Relaxed crystal structures

Nb2C3 (I-43d), relaxed in r2SCAN:
{"group": "I-43d", "cell": {"a": 7.433}, "sites": [["Nb", "16c", 0.0559, 0.0559, 0.0559], ["C", "24d", 0.2808, 0, 0.25]]}
